Relaxed structures from a DFT study of the aqueous equilibrium [Ni(H3SiO4)(H2O)5]⁺ + H3SiO4⁻ ⇌ [Ni(H3SiO4)2(H2O)4] + H2O; ligand, in any protonation state: silicate

They can include metastable forms and fragments. Learned potentials proposed many of the starting structures.

A dissolved species (14 H, 1 Ni, 12 O and 2 Si atoms, triplet), relaxed in B3LYP-D4 in a continuum of water:
29
pbc="F F F"
Ni -0.974 0.405 -0.388
O -1.448 -1.454 0.543
Si -0.141 -2.272 1.253
O 0.78 -2.809 -0.004
O 0.533 -1.234 2.242
O -0.699 -3.672 1.918
O 0.884 -0.245 -0.888
Si 2.249 0.391 -0.369
O 3.586 -0.011 -1.255
O 2.655 -0.068 1.151
O 2.05 2.049 -0.45
O -1.617 -0.334 -2.253
O -0.533 1.021 1.563
O -0.538 2.315 -1.153
O -2.983 0.98 -0.056
H -3.101 1.322 0.845
H 0.097 1.754 1.633
H 0.415 2.459 -0.929
H 1.911 -0.535 1.641
H -0.824 -0.584 -2.755
H -2.04 -1.981 -0.017
H 0.964 -2.019 -0.573
H -2.077 0.315 -2.81
H 2.755 2.636 -0.142
H 3.605 0.274 -2.181
H -1.101 -3.618 2.797
H -1.025 3.021 -0.698
H -3.299 1.689 -0.639
H -0.086 0.206 1.977

A dissolved species (12 H, 1 Ni, 11 O and 2 Si atoms, triplet), relaxed in B3LYP-D4 in a continuum of water:
26
pbc="F F F"
Ni -0.836 0.018 0.487
O -0.169 0.913 -1.284
Si -0.102 -0.395 -2.198
O -0.607 -1.544 -1.074
O -1.042 -0.441 -3.543
O 1.376 -0.796 -2.781
O 0.98 -0.329 1.259
Si 2.335 0.204 0.624
O 3.553 0.41 1.725
O 2.155 1.616 -0.207
O 2.989 -0.842 -0.509
O -1.649 -1.228 1.974
O -0.97 1.795 1.604
O -2.835 0.305 -0.165
H -3.483 0.404 0.551
H -0.238 1.817 2.242
H 2.07 -0.859 -2.084
H 1.297 1.568 -0.715
H -0.988 -1.392 2.667
H -1.952 -0.12 -3.464
H 3.319 0.847 2.558
H 3.094 -1.766 -0.235
H -1.17 -2.297 -1.309
H -1.777 1.884 2.136
H -2.924 1.11 -0.7
H -2.428 -0.881 2.439

A dissolved species (12 H, 1 Ni, 11 O and 2 Si atoms, triplet), relaxed in B3LYP-D4 in a continuum of water:
26
pbc="F F F"
Ni -0.841 0.079 0.466
O -0.104 0.852 -1.334
Si -0.078 -0.504 -2.176
O -0.652 -1.572 -1.005
O -0.998 -0.583 -3.534
O 1.39 -0.999 -2.707
O 0.943 -0.307 1.291
Si 2.33 0.144 0.66
O 3.536 0.352 1.775
O 2.22 1.523 -0.238
O 2.965 -0.974 -0.414
O -1.726 -1.059 1.999
O -0.924 1.915 1.487
O -2.812 0.415 -0.246
H -3.484 0.524 0.446
H -1.771 2.104 1.922
H 2.07 -1.047 -1.995
H 1.372 1.481 -0.763
H -1.053 -1.268 2.668
H -1.895 -0.221 -3.486
H 3.298 0.811 2.594
H 3.05 -1.885 -0.095
H -1.26 -2.296 -1.214
H -0.262 1.924 2.197
H -2.87 1.219 -0.786
H -2.446 -0.628 2.488

A dissolved species (12 H, 1 Ni, 11 O and 2 Si atoms, triplet), relaxed in B3LYP-D4 in a continuum of water:
26
pbc="F F F"
Ni -0.409 -1.218 0.013
O -0.482 -0.616 -1.861
Si -0.78 0.887 -2.286
O 0.554 1.887 -2.165
O -1.26 1.048 -3.858
O -1.917 1.616 -1.337
O -0.693 0.58 0.851
Si 0.354 1.615 1.453
O 1.695 0.727 1.914
O -0.178 2.482 2.754
O 0.806 2.808 0.419
O -0.999 -2.043 1.85
O 1.617 -1.42 0.343
O -0.65 -3.168 -0.73
H -0.372 -3.212 -1.66
H 1.847 -2.254 0.782
H 0.795 2.559 -0.535
H -0.861 -1.408 2.571
H -1.954 0.45 -4.174
H -0.413 1.985 3.551
H -0.158 -3.873 -0.277
H -1.726 1.369 -0.398
H 1.856 -0.699 0.981
H 2.489 1.205 2.195
H 1.389 1.552 -2.526
H -0.55 -2.858 2.129

A dissolved species (14 H, 1 Ni, 12 O and 2 Si atoms, triplet), relaxed in B3LYP-D4 in a continuum of water:
29
pbc="F F F"
Ni 0.076 -0.38 -1.075
O -1.171 -0.136 0.51
Si -1.558 1.271 1.153
O -2.943 1.266 2.056
O -0.435 1.851 2.196
O -1.773 2.321 -0.129
O 1.43 -1.529 0.105
Si 1.561 -1.05 1.732
O 1.824 0.514 1.802
O 0.136 -1.583 2.358
O 2.717 -1.993 2.432
O -1.051 -2.074 -1.611
O 1.333 1.243 -0.647
O 1.333 -0.839 -2.712
O -1.099 0.869 -2.292
H 0.856 -0.994 -3.544
H -1.859 0.404 -2.675
H 0.914 2.117 -0.686
H 0.458 1.394 2.126
H -1.754 -2.176 -0.948
H 3.567 -1.575 2.632
H -1.997 3.248 0.038
H 2.252 -1.659 -0.392
H -3.77 1.068 1.592
H -0.587 -1.192 1.8
H -1.48 1.53 -1.663
H 1.947 -0.111 -2.904
H -0.543 -2.901 -1.569
H 1.617 1.095 0.316

A dissolved species with 12 outer waters (38 H, 1 Ni, 24 O and 2 Si atoms, triplet), relaxed in B3LYP-D4 in a continuum of water:
65
pbc="F F F"
Ni -0.83 -0.113 -0.719
O -1.093 -2.068 0.054
Si 0.218 -2.871 0.72
O 1.207 -3.262 -0.548
O 0.854 -1.872 1.791
O -0.253 -4.324 1.305
O 1.128 -0.494 -1.24
Si 2.555 -0.058 -0.675
O 3.802 -0.753 -1.515
O 2.828 -0.499 0.883
O 2.725 1.593 -0.781
O -1.513 -0.762 -2.638
O -0.377 0.406 1.263
O -0.838 1.87 -1.413
O -2.929 0.199 -0.318
H -3.008 0.786 0.479
H 0.229 1.183 1.357
H -0.053 2.167 -1.946
H 2.099 -1.078 1.298
H -0.743 -0.786 -3.263
H -1.664 -2.587 -0.578
H 1.322 -2.473 -1.116
H -2.138 -0.093 -2.986
H 3.574 1.988 -0.439
H 3.854 -0.569 -2.465
H -0.611 -4.352 2.23
H -0.966 2.55 -0.706
H -3.299 0.71 -1.068
H 0.106 -0.398 1.615
O -4.642 -1.991 -0.26
H -5.482 -1.704 -0.648
H -4.085 -1.177 -0.222
O 1.312 2.749 -2.777
H 1.474 2.269 -3.603
H 1.952 2.371 -2.126
O -2.675 -3.167 -1.799
H -3.5 -2.85 -1.362
H -2.378 -2.401 -2.335
O 0.89 -0.839 -3.849
H 1.103 -0.682 -2.882
H 1.119 -0.011 -4.297
O 0.371 -2.094 4.368
H -0.126 -1.304 4.628
H 0.568 -1.973 3.39
O 4.843 2.655 0.473
H 4.542 2.293 1.341
H 5.699 2.233 0.303
O -2.728 1.701 1.935
H -2.373 2.534 1.558
H -1.917 1.152 2.007
O -1.171 3.65 0.642
H -0.285 3.486 1.04
H -1.218 4.602 0.468
O -1.123 -4.318 3.878
H -0.657 -3.491 4.169
H -2.068 -4.115 3.948
O 1.246 2.619 1.364
H 1.708 2.423 0.518
H 1.926 2.424 2.042
O -3.161 1.474 -2.795
H -2.35 1.921 -2.462
H -3.631 2.113 -3.35
O 3.51 1.508 2.592
H 3.833 1.207 3.454
H 3.291 0.692 2.074
